Relaxed surfaces of ReSSe (P-1)

Miller indices refer to the conventional cell with roughly a = 6.5 Å, b = 6.6 Å, c = 13.1 Å, alpha = 73.0°, beta = 76.0°, gamma = 61.1°. A slab's termination, or an adsorbate's site, needn't be the most stable one. Unless it was free, the lattice is the bulk crystal's, which may come from another functional.

A (001) slab (8 Re, 8 S and 8 Se atoms), relaxed in r2SCAN+rVV10 with the first 8 atoms held:
24
Lattice="6.493 0 0 3.1887 5.7772 0 0 0 24.464" pbc="T T F"
S 4.028 2.546 10.129
S 7.131 2.707 10.304
S 8.839 5.399 10.513
S 5.494 5.636 10.696
Se 2.366 2.111 13.407
Se 5.509 2.38 13.612
Se 7.223 5.024 13.853
Se 3.83 5.209 14.025
S 0.792 0.564 7.259
S 3.941 0.806 7.444
S 5.649 3.502 7.648
S 2.258 3.661 7.823
Re 5.801 1.298 8.929
Re 2.151 1.442 8.967
Re 4.136 4.765 8.988
Re 6.978 4.909 9.026
Re 7.381 2.823 15.246
Re 2.53 0.563 15.322
Re 3.712 2.974 15.289
Re 5.352 0.713 15.364
Se 5.601 4.104 16.587
Se 8.7 4.288 16.76
Se 0.732 1.156 16.996
Se 3.876 1.432 17.205

A (11-2) slab (32 Re, 32 S and 32 Se atoms), relaxed in r2SCAN+rVV10:
96
Lattice="6.6554 0 0 1.3422 20.0429 0 0 0 30.8245" pbc="T T F"
Se 6.56 10.25 7.473
Se 3.202 10.673 7.607
S 2.412 0.876 7.71
S 5.787 0.892 8.06
Se 5.008 13.574 8.724
Se 1.613 13.551 9.007
Re 1.328 11.219 9.137
S 1.061 3.715 9.207
Re 5.122 11.204 9.157
Re 3.845 1.323 9.416
Re 0.999 1.454 9.461
S 4.348 3.515 9.477
Se 3.256 10.649 10.724
Re 6.427 13.014 10.673
Re 3.597 13.115 10.729
Se 3.148 15.701 10.713
S 5.841 1.058 10.961
Re 2.491 3.164 10.985
S 5.846 5.745 11.049
Se 6.566 10.535 11.045
Re 6.324 3.383 11.085
Se 6.462 15.553 11.055
S 2.453 0.811 11.202
S 2.524 5.569 11.374
Se 1.663 13.144 12.391
Se 1.821 18.128 12.411
S 4.375 3.309 12.582
S 4.483 8.026 12.65
Se 5.003 12.938 12.722
Re 4.48 15.43 12.696
Se 5.126 17.83 12.75
Re 1.72 15.693 12.814
S 1.063 3.107 12.913
Re 0.557 5.472 12.886
S 1.119 7.765 12.938
Re 4.397 5.714 13.003
Re 3.233 17.408 14.302
Se 5.243 0.136 14.414
Re 5.921 7.448 14.405
Se 6.49 15.285 14.374
Re 7.118 17.697 14.434
S 2.544 5.392 14.465
Re 3.103 7.693 14.521
S 2.592 10.05 14.467
Se 3.138 14.977 14.708
S 5.843 5.127 14.759
S 5.936 9.86 14.797
Se 3.288 19.947 14.763
S 1.136 7.623 16.027
Se 3.934 2.505 16.116
S 1.229 12.355 16.065
Se 5.126 17.579 16.061
Re 3.969 9.789 16.304
S 4.48 7.432 16.357
Re 1.151 10.035 16.42
S 4.527 12.091 16.359
Se 1.829 17.346 16.41
Re 7.951 19.828 16.39
Re 3.838 0.074 16.522
Se 0.582 2.197 16.45
Re 2.675 11.769 17.821
S 5.953 9.718 17.886
Re 6.514 12.01 17.938
S 6.009 14.376 17.912
Re 5.352 1.789 18.011
Re 2.591 2.052 18.128
Se 2.069 4.544 18.102
Se 3.288 19.695 18.075
S 2.589 9.456 18.175
S 2.697 14.173 18.243
Se 5.409 4.338 18.433
Se 6.592 19.397 18.413
S 4.547 11.913 19.45
S 4.618 16.672 19.623
Re 7.403 14.1 19.739
Se 0.61 1.93 19.77
Se 0.506 6.948 19.779
S 1.226 11.738 19.775
Re 4.58 14.318 19.84
S 1.231 16.424 19.864
Se 3.923 1.781 20.112
Re 3.475 4.367 20.096
Se 3.816 6.833 20.101
Re 0.644 4.468 20.151
S 2.724 13.967 21.348
Re 6.073 16.029 21.364
Re 3.227 16.159 21.408
S 6.011 13.767 21.617
Re 1.95 6.278 21.667
Re 5.744 6.263 21.687
Se 5.459 3.931 21.817
Se 2.064 3.909 22.1
S 1.285 16.591 22.765
S 4.66 16.606 23.114
Se 3.87 6.809 23.217
Se 0.512 7.232 23.352

A (01-1) slab (24 Re, 24 S and 24 Se atoms), relaxed in r2SCAN+rVV10 with the first 36 atoms held:
72
Lattice="6.493 0 0 0.161 15.4608 0 0 0 29.1839" pbc="T T F"
Re 4.283 3.853 11.889
Re 0.614 3.732 11.987
S 2.552 9.567 11.989
S 5.7 9.281 12.078
S 2.465 12.764 12.11
S 5.855 12.999 12.079
Se 5.602 1.774 12.221
Se 2.502 2.022 12.168
Re 4.342 11.18 12.347
Se 5.761 5.768 12.364
Re 0.692 11.066 12.444
Se 2.411 5.446 12.466
Se 0.823 0.059 14.247
Re 2.703 9.9 14.269
Se 4.127 15.197 14.349
Re 5.546 9.786 14.366
Se 0.732 3.483 14.545
Se 4.125 3.73 14.492
S 4.033 7.966 14.634
S 0.93 8.202 14.603
S 4.188 11.684 14.635
Re 2.62 1.772 14.726
S 0.843 11.398 14.724
Re 5.444 1.651 14.824
Re 0.978 0.535 16.617
Re 3.802 0.414 16.716
S 5.741 6.248 16.718
S 2.396 5.963 16.807
S 5.653 9.445 16.839
S 2.551 9.681 16.808
Se 5.852 14.164 16.897
Se 2.459 13.916 16.95
Se 2.457 2.449 17.093
Re 1.038 7.861 17.076
Se 5.6 2.127 17.195
Re 3.881 7.747 17.173
S 2.459 0.684 7.132
S 5.634 0.454 7.263
S 5.855 12.943 7.303
S 2.55 12.641 7.385
Re 1.172 14.498 7.78
Re 4.007 14.439 7.858
Se 0.878 6.995 9.296
Se 4.115 3.589 9.452
Se 4.065 6.77 9.49
Se 0.828 3.211 9.57
Re 6.005 13.169 9.612
Re 2.36 13.04 9.692
S 0.842 11.229 9.908
S 4.236 11.472 9.883
Re 5.958 5.213 10.04
S 1.003 14.946 10.003
Re 2.249 5.168 10.126
S 4.156 14.658 10.07
Re 5.882 6.497 18.931
Se 4.156 12.106 18.948
Re 2.224 6.442 19.02
Se 0.83 11.778 19.021
Se 3.923 0.065 19.311
Se 0.811 0.317 19.273
S 0.843 8.305 19.371
S 4.039 8.009 19.469
Re 5.97 13.805 19.46
S 4.095 5.035 19.559
Re 2.295 13.69 19.552
S 0.778 4.799 19.68
Re 4.333 12.321 21.286
Re 0.623 12.272 21.362
Se 2.515 10.702 21.877
Se 5.755 14.26 21.882
Se 2.464 13.875 21.994
Se 5.702 10.472 22.062

A (012) slab (24 Re, 24 S and 24 Se atoms), relaxed in r2SCAN+rVV10:
72
Lattice="6.493 0 0 3.2341 15.2172 0 0 0 29.9362" pbc="T T F"
Se 7.25 11.484 7.121
Se 3.941 11.664 7.39
S 5.644 4.198 7.486
S 2.325 4.253 7.748
Re 5.838 11.707 9.033
Re 8.625 11.761 9.106
Re 4.196 4.283 9.25
Re 7.036 4.334 9.333
Se 5.63 14.094 9.284
S 4.026 6.528 9.605
Se 8.8 14.058 9.628
S 7.183 6.49 9.905
Se 4.001 10.617 10.375
S 2.389 3.298 10.551
S 5.574 3.267 10.846
Se 7.197 10.598 10.762
Re 4.169 12.997 10.945
Re 2.539 5.539 11.136
Re 6.984 13.045 11.08
Re 5.385 5.571 11.282
Se 0.772 0.176 12.022
S 2.397 7.794 12.201
Se 3.876 0.141 12.269
S 5.487 7.743 12.434
Se 8.872 12.627 12.748
S 7.261 5.173 12.802
S 3.871 5.111 13.044
Se 5.491 12.578 13.001
Re 7.367 7.344 13.971
Re 8.998 14.938 13.956
Re 3.724 7.388 14.122
Re 5.327 14.987 14.097
Se 5.597 2.169 14.209
S 7.222 9.659 14.301
Se 2.253 2.149 14.548
S 3.867 9.637 14.606
S 5.583 6.404 15.33
Se 7.198 13.892 15.389
S 2.229 6.381 15.635
Se 3.854 13.872 15.727
Re 4.124 1.053 15.839
Re 5.727 8.653 15.814
Re 0.452 1.103 15.98
Re 2.084 8.697 15.965
Se 3.959 3.463 16.935
S 5.58 10.93 16.893
S 8.682 10.868 17.134
Se 7.071 3.414 17.188
S 3.963 8.298 17.503
Se 2.34 0.682 17.667
S 7.053 8.247 17.735
Se 5.444 0.647 17.914
Re 4.065 10.47 18.654
Re 6.912 10.501 18.8
Re 2.467 2.996 18.856
Re 5.282 3.044 18.991
S 3.877 12.774 19.09
Se 2.254 5.443 19.175
S 7.062 12.743 19.386
Se 5.45 5.424 19.561
S 2.267 9.551 20.031
Se 0.65 1.983 20.309
S 5.424 9.513 20.331
Re 8.908 11.707 20.603
Se 3.82 1.947 20.653
Re 5.255 11.758 20.687
Re 7.318 4.28 20.83
Re 3.612 4.334 20.903
S 7.125 11.788 22.188
S 3.806 11.843 22.45
Se 5.51 4.377 22.546
Se 2.2 4.557 22.815
